Relaxed structures from a DFT study of cyclo[CCCHCHCHCH] adsorbed on Ru(0001)

They can include metastable forms and reference structures, such as a clean host or a free molecule. Learned potentials proposed many of the starting structures, and made any amorphous part.

A slab (C6H4Ru64), relaxed in rev-vdW-DF2 with the first 32 atoms held:
74
Lattice="10.8425 0 0 -5.4212 9.3898 0 0 0 25" pbc="T T F"
Ru 0 1.565 6
Ru 2.711 1.565 6
Ru 5.421 1.565 6
Ru 8.132 1.565 6
Ru -1.355 3.912 6
Ru 1.355 3.912 6
Ru 4.066 3.912 6
Ru 6.777 3.912 6
Ru -2.711 6.26 6
Ru 0 6.26 6
Ru 2.711 6.26 6
Ru 5.421 6.26 6
Ru -4.066 8.607 6
Ru -1.355 8.607 6
Ru 1.355 8.607 6
Ru 4.066 8.607 6
Ru 1.355 0.783 8.138
Ru 4.066 0.783 8.138
Ru 6.777 0.783 8.138
Ru 9.487 0.783 8.138
Ru 0 3.13 8.138
Ru 2.711 3.13 8.138
Ru 5.421 3.13 8.138
Ru 8.132 3.13 8.138
Ru -1.355 5.477 8.138
Ru 1.355 5.477 8.138
Ru 4.066 5.477 8.138
Ru 6.777 5.477 8.138
Ru -2.711 7.825 8.138
Ru 0 7.825 8.138
Ru 2.711 7.825 8.138
Ru 5.421 7.825 8.138
Ru 0.018 1.569 10.267
Ru 2.719 1.557 10.274
Ru 5.417 1.569 10.259
Ru 8.138 1.566 10.251
Ru -1.356 3.904 10.276
Ru 1.366 3.917 10.271
Ru 4.072 3.914 10.272
Ru 6.792 3.902 10.274
Ru -2.703 6.255 10.264
Ru 0.011 6.256 10.27
Ru 2.717 6.258 10.254
Ru 5.426 6.256 10.27
Ru -4.058 8.607 10.264
Ru -1.347 8.607 10.265
Ru 1.365 8.605 10.272
Ru 4.072 8.602 10.268
Ru 1.359 0.782 12.329
Ru 4.074 0.781 12.328
Ru 2.714 3.126 12.331
Ru 0.04 3.157 12.327
Ru 5.398 3.151 12.328
Ru -1.36 5.471 12.33
Ru 1.362 5.49 12.329
Ru 4.071 5.491 12.326
Ru 6.79 5.466 12.327
Ru -2.709 7.821 12.325
Ru -0.024 7.807 12.328
Ru 5.449 7.815 12.327
Ru 6.721 0.77 12.394
Ru 9.559 0.772 12.39
Ru 8.129 3.13 12.38
Ru 2.718 7.887 12.376
C 8.18 1.465 13.917
C 8.102 0.012 13.964
H 8.285 3.288 15.141
C 8.218 2.196 15.152
C 2.646 8.758 15.244
H 2.588 7.669 15.3
C 8.105 0.115 16.399
C 8.178 1.528 16.354
H 8.209 2.097 17.284
H 2.657 8.999 17.366

A slab (C6H4Ru64), relaxed in rev-vdW-DF2 with the first 32 atoms held:
74
Lattice="10.8425 0 0 -5.4212 9.3898 0 0 0 25" pbc="T T F"
Ru 0 1.565 6
Ru 2.711 1.565 6
Ru 5.421 1.565 6
Ru 8.132 1.565 6
Ru -1.355 3.912 6
Ru 1.355 3.912 6
Ru 4.066 3.912 6
Ru 6.777 3.912 6
Ru -2.711 6.26 6
Ru 0 6.26 6
Ru 2.711 6.26 6
Ru 5.421 6.26 6
Ru -4.066 8.607 6
Ru -1.355 8.607 6
Ru 1.355 8.607 6
Ru 4.066 8.607 6
Ru 1.355 0.783 8.138
Ru 4.066 0.783 8.138
Ru 6.777 0.783 8.138
Ru 9.487 0.783 8.138
Ru 0 3.13 8.138
Ru 2.711 3.13 8.138
Ru 5.421 3.13 8.138
Ru 8.132 3.13 8.138
Ru -1.355 5.477 8.138
Ru 1.355 5.477 8.138
Ru 4.066 5.477 8.138
Ru 6.777 5.477 8.138
Ru -2.711 7.825 8.138
Ru 0 7.825 8.138
Ru 2.711 7.825 8.138
Ru 5.421 7.825 8.138
Ru 8.134 1.562 10.24
Ru 1.359 8.607 10.24
Ru -0.001 1.558 10.278
Ru 2.724 1.563 10.275
Ru 5.423 1.564 10.274
Ru -1.347 3.904 10.266
Ru 1.368 3.905 10.269
Ru 4.075 3.902 10.275
Ru 6.788 3.909 10.273
Ru -2.703 6.256 10.269
Ru 0.012 6.257 10.266
Ru 2.716 6.265 10.278
Ru 5.436 6.251 10.268
Ru -4.051 8.599 10.268
Ru -1.346 8.599 10.273
Ru 4.065 8.608 10.268
Ru 1.394 0.792 12.327
Ru 4.085 0.77 12.335
Ru 6.77 0.786 12.324
Ru 0.01 3.143 12.332
Ru 2.718 3.126 12.334
Ru 5.441 3.12 12.335
Ru 8.146 3.111 12.329
Ru 4.077 5.439 12.327
Ru -1.347 5.473 12.332
Ru 1.349 5.463 12.332
Ru 6.795 5.466 12.331
Ru -2.691 7.815 12.331
Ru 0.023 7.822 12.329
Ru 9.52 0.811 12.394
Ru 2.703 7.783 12.396
Ru 5.436 7.817 12.367
C 3.936 7.859 14.067
C 4.648 9.096 14.065
C -0.07 0.12 15.231
C 3.933 7.046 15.235
H 0.451 1.081 15.252
H 3.365 6.113 15.258
C 4.626 7.476 16.357
C 5.329 8.698 16.355
H 4.628 6.858 17.258
H -4.977 9.009 17.254

A slab (C6H4Ru64), relaxed in rev-vdW-DF2 with the first 32 atoms held:
74
Lattice="10.8425 0 0 -5.4212 9.3898 0 0 0 25" pbc="T T F"
Ru 0 1.565 6
Ru 2.711 1.565 6
Ru 5.421 1.565 6
Ru 8.132 1.565 6
Ru -1.355 3.912 6
Ru 1.355 3.912 6
Ru 4.066 3.912 6
Ru 6.777 3.912 6
Ru -2.711 6.26 6
Ru 0 6.26 6
Ru 2.711 6.26 6
Ru 5.421 6.26 6
Ru -4.066 8.607 6
Ru -1.355 8.607 6
Ru 1.355 8.607 6
Ru 4.066 8.607 6
Ru 1.355 0.783 8.138
Ru 4.066 0.783 8.138
Ru 6.777 0.783 8.138
Ru 9.487 0.783 8.138
Ru 0 3.13 8.138
Ru 2.711 3.13 8.138
Ru 5.421 3.13 8.138
Ru 8.132 3.13 8.138
Ru -1.355 5.477 8.138
Ru 1.355 5.477 8.138
Ru 4.066 5.477 8.138
Ru 6.777 5.477 8.138
Ru -2.711 7.825 8.138
Ru 0 7.825 8.138
Ru 2.711 7.825 8.138
Ru 5.421 7.825 8.138
Ru -4.058 8.598 10.241
Ru -1.355 8.598 10.246
Ru 0.015 1.554 10.279
Ru 2.718 1.555 10.265
Ru 5.422 1.559 10.277
Ru 8.14 1.567 10.27
Ru -1.354 3.915 10.277
Ru 1.363 3.919 10.266
Ru 4.072 3.92 10.267
Ru 6.788 3.912 10.277
Ru -2.703 6.25 10.273
Ru 0.01 6.257 10.274
Ru 2.717 6.257 10.269
Ru 5.424 6.26 10.273
Ru 1.359 8.608 10.267
Ru 4.075 8.607 10.267
Ru 6.793 0.779 12.332
Ru 9.476 0.778 12.333
Ru 8.135 3.131 12.335
Ru -0.02 3.15 12.327
Ru 5.451 3.156 12.327
Ru -1.352 5.495 12.336
Ru 1.358 5.495 12.332
Ru 4.07 5.495 12.332
Ru 6.782 5.491 12.334
Ru -2.709 7.809 12.325
Ru -0.005 7.843 12.327
Ru 2.712 7.831 12.332
Ru 5.431 7.843 12.329
Ru 1.323 0.792 12.394
Ru 4.109 0.794 12.396
Ru 2.713 3.139 12.368
C 1.99 1.822 14.069
C 3.417 1.818 14.069
C 1.282 2.234 15.232
C 4.125 2.226 15.234
H 0.19 2.209 15.254
H 5.217 2.198 15.257
C 1.999 2.626 16.354
C 3.409 2.622 16.355
H 1.463 2.943 17.25
H 3.945 2.938 17.252

A slab (C6H4Ru64), relaxed in rev-vdW-DF2 with the first 32 atoms held:
74
Lattice="10.8425 0 0 -5.4212 9.3898 0 0 0 25" pbc="T T F"
Ru 0 1.565 6
Ru 2.711 1.565 6
Ru 5.421 1.565 6
Ru 8.132 1.565 6
Ru -1.355 3.912 6
Ru 1.355 3.912 6
Ru 4.066 3.912 6
Ru 6.777 3.912 6
Ru -2.711 6.26 6
Ru 0 6.26 6
Ru 2.711 6.26 6
Ru 5.421 6.26 6
Ru -4.066 8.607 6
Ru -1.355 8.607 6
Ru 1.355 8.607 6
Ru 4.066 8.607 6
Ru 1.355 0.783 8.138
Ru 4.066 0.783 8.138
Ru 6.777 0.783 8.138
Ru 9.487 0.783 8.138
Ru 0 3.13 8.138
Ru 2.711 3.13 8.138
Ru 5.421 3.13 8.138
Ru 8.132 3.13 8.138
Ru -1.355 5.477 8.138
Ru 1.355 5.477 8.138
Ru 4.066 5.477 8.138
Ru 6.777 5.477 8.138
Ru -2.711 7.825 8.138
Ru 0 7.825 8.138
Ru 2.711 7.825 8.138
Ru 5.421 7.825 8.138
Ru -1.335 8.61 10.241
Ru 4.06 8.609 10.24
Ru 0.006 1.558 10.269
Ru 2.72 1.557 10.268
Ru 5.427 1.565 10.272
Ru 8.142 1.565 10.274
Ru -1.351 3.909 10.273
Ru 1.362 3.904 10.266
Ru 4.076 3.908 10.271
Ru 6.783 3.9 10.265
Ru -2.704 6.27 10.265
Ru 0.005 6.259 10.275
Ru 2.72 6.259 10.274
Ru 5.427 6.269 10.268
Ru -4.06 8.609 10.26
Ru 1.364 8.597 10.272
Ru 1.361 0.796 12.332
Ru 4.068 0.772 12.328
Ru 6.78 0.78 12.331
Ru 9.493 0.773 12.327
Ru 0.008 3.12 12.333
Ru 2.706 3.119 12.331
Ru 5.419 3.109 12.33
Ru 8.143 3.106 12.33
Ru -1.332 5.457 12.337
Ru 1.358 5.468 12.331
Ru 4.046 5.454 12.336
Ru 0.023 7.82 12.329
Ru 2.701 7.819 12.33
Ru 6.782 5.488 12.37
Ru -2.705 7.817 12.387
Ru 5.425 7.806 12.394
C -3.315 6.79 14.081
C 6.1 6.794 14.089
C -2.596 6.324 15.217
C 5.401 6.332 15.238
H -1.504 6.358 15.237
H 4.308 6.367 15.275
C -3.307 5.871 16.32
C 6.126 5.875 16.33
H -2.766 5.51 17.197
H 5.596 5.516 17.215
